Relaxed structures: monolayer WSSe (S side down) on Cu(110)

The learned potential PET-MAD placed the sheet on the contact. DFT then relaxed the sheet and the contact's outer planes.

The sheet on a slab of the contact (Cu56S8Se8W8), relaxed in r2SCAN+rVV10:
80
Lattice="-1.6165 8.3996 0 -8.0825 -2.7999 0 0 0 26.8815" pbc="T T F"
Cu -4.041 -1.4 6.997
Cu -7.476 -0.35 6.997
Cu 0 0 6.997
Cu -3.435 1.05 6.997
Cu -6.87 2.1 6.997
Cu -2.829 3.5 6.997
Cu -6.264 4.55 6.997
Cu -2.223 5.95 6.997
Cu -6.062 -2.1 8.13
Cu -2.021 -0.7 8.13
Cu -5.456 0.35 8.13
Cu -1.414 1.75 8.13
Cu -4.849 2.8 8.13
Cu -8.284 3.85 8.13
Cu -0.808 4.2 8.13
Cu -4.243 5.25 8.13
Cu -4.041 -1.4 9.446
Cu -7.476 -0.35 9.446
Cu 0 0 9.446
Cu -3.435 1.05 9.446
Cu -6.87 2.1 9.446
Cu -2.829 3.5 9.446
Cu -6.264 4.55 9.446
Cu -2.223 5.95 9.446
Cu -6.062 -2.1 10.675
Cu -2.021 -0.7 10.675
Cu -5.456 0.35 10.675
Cu -1.414 1.75 10.675
Cu -4.849 2.8 10.675
Cu -8.284 3.85 10.675
Cu -0.808 4.2 10.675
Cu -4.243 5.25 10.675
Cu -4.041 -1.4 11.953
Cu -7.476 -0.35 11.953
Cu 0 0 11.953
Cu -3.435 1.05 11.953
Cu -6.87 2.1 11.953
Cu -2.829 3.5 11.953
Cu -6.264 4.55 11.953
Cu -2.223 5.95 11.953
Cu -6.083 -2.064 13.179
Cu -5.452 0.39 13.201
Cu -1.373 1.727 13.2
Cu -8.323 3.873 13.203
Cu -0.81 4.2 13.192
Cu -4.25 5.212 13.204
Cu -3.615 7.661 13.191
Cu -4.847 2.802 13.265
Cu -8.078 -2.799 14.417
Cu -4.054 -1.392 14.376
Cu -7.415 -0.297 14.431
Cu -3.381 0.966 14.408
Cu -6.946 2.207 14.421
Cu -2.745 3.384 14.431
Cu -6.318 4.643 14.412
Cu -2.281 5.887 14.43
S -6.475 -0.013 16.621
S -3.217 0.046 16.593
S -7.997 2.772 16.638
S -4.818 2.805 16.646
S -1.602 2.821 16.629
S -9.66 5.601 16.646
S -6.421 5.581 16.606
S -3.152 5.61 16.624
W -4.801 6.543 18.146
W -6.42 -1.868 18.17
W -8.058 0.934 18.195
W -4.831 0.941 18.169
W -1.59 0.954 18.169
W -6.417 3.723 18.198
W -3.199 3.74 18.188
W -1.549 6.526 18.181
Se -6.431 -0.008 19.881
Se -3.202 0.001 19.855
Se -8.036 2.798 19.904
Se -4.807 2.793 19.898
Se -1.592 2.799 19.894
Se -9.662 5.606 19.87
Se -6.409 5.612 19.868
Se -3.196 5.621 19.87

The sheet on a slab of the contact (Cu64S8Se8W8), relaxed in r2SCAN+rVV10:
88
Lattice="-1.6165 8.3996 0 -8.0825 -2.7999 0 0 0 28.1557" pbc="T T F"
Cu -6.062 -2.1 7.052
Cu -2.021 -0.7 7.052
Cu -5.456 0.35 7.052
Cu -1.414 1.75 7.052
Cu -4.849 2.8 7.052
Cu -8.284 3.85 7.052
Cu -0.808 4.2 7.052
Cu -4.243 5.25 7.052
Cu -4.041 -1.4 8.183
Cu -7.476 -0.35 8.183
Cu 0 0 8.183
Cu -3.435 1.05 8.183
Cu -6.87 2.1 8.183
Cu -2.829 3.5 8.183
Cu -6.264 4.55 8.183
Cu -2.223 5.95 8.183
Cu -6.062 -2.1 9.479
Cu -2.021 -0.7 9.479
Cu -5.456 0.35 9.479
Cu -1.414 1.75 9.479
Cu -4.849 2.8 9.479
Cu -8.284 3.85 9.479
Cu -0.808 4.2 9.479
Cu -4.243 5.25 9.479
Cu -4.041 -1.4 10.722
Cu -7.476 -0.35 10.722
Cu 0 0 10.722
Cu -3.435 1.05 10.722
Cu -6.87 2.1 10.722
Cu -2.829 3.5 10.722
Cu -6.264 4.55 10.722
Cu -2.223 5.95 10.722
Cu -6.062 -2.1 11.959
Cu -2.021 -0.7 11.959
Cu -5.456 0.35 11.959
Cu -1.414 1.75 11.959
Cu -4.849 2.8 11.959
Cu -8.284 3.85 11.959
Cu -0.808 4.2 11.959
Cu -4.243 5.25 11.959
Cu -4.041 -1.4 13.215
Cu -7.476 -0.35 13.215
Cu 0 0 13.215
Cu -3.435 1.05 13.215
Cu -6.87 2.1 13.215
Cu -2.829 3.5 13.215
Cu -6.264 4.55 13.215
Cu -2.223 5.95 13.215
Cu -1.437 1.786 14.444
Cu -2.061 -0.676 14.472
Cu -5.434 0.308 14.456
Cu -8.889 1.444 14.464
Cu -4.807 2.774 14.466
Cu -8.282 3.851 14.538
Cu -4.245 5.251 14.455
Cu -7.686 6.256 14.468
Cu -7.492 -0.342 15.623
Cu -0.054 0.098 15.658
Cu -3.433 1.05 15.659
Cu -6.816 2.008 15.653
Cu -2.767 3.559 15.675
Cu -6.174 4.426 15.683
Cu -2.301 6.061 15.67
Cu -5.724 6.931 15.675
S -8.247 -1.771 17.828
S -6.664 1.095 17.813
S -1.842 3.833 17.844
S -5.051 3.871 17.849
S -6.596 6.66 17.847
S -3.405 1.049 17.872
S -8.267 3.854 17.867
S -3.358 6.621 17.858
W -6.632 -0.809 19.368
W -3.377 -0.828 19.404
W -8.28 1.99 19.388
W -5.039 2.005 19.388
W -1.781 1.981 19.393
W -6.647 4.789 19.408
W -3.423 4.785 19.415
W -1.78 7.571 19.42
Se -8.238 -1.74 21.091
Se -5.027 -1.731 21.09
Se -6.65 1.051 21.074
Se -3.41 1.055 21.087
Se -8.254 3.841 21.118
Se -5.039 3.849 21.113
Se -1.797 3.842 21.101
Se -3.399 6.646 21.127
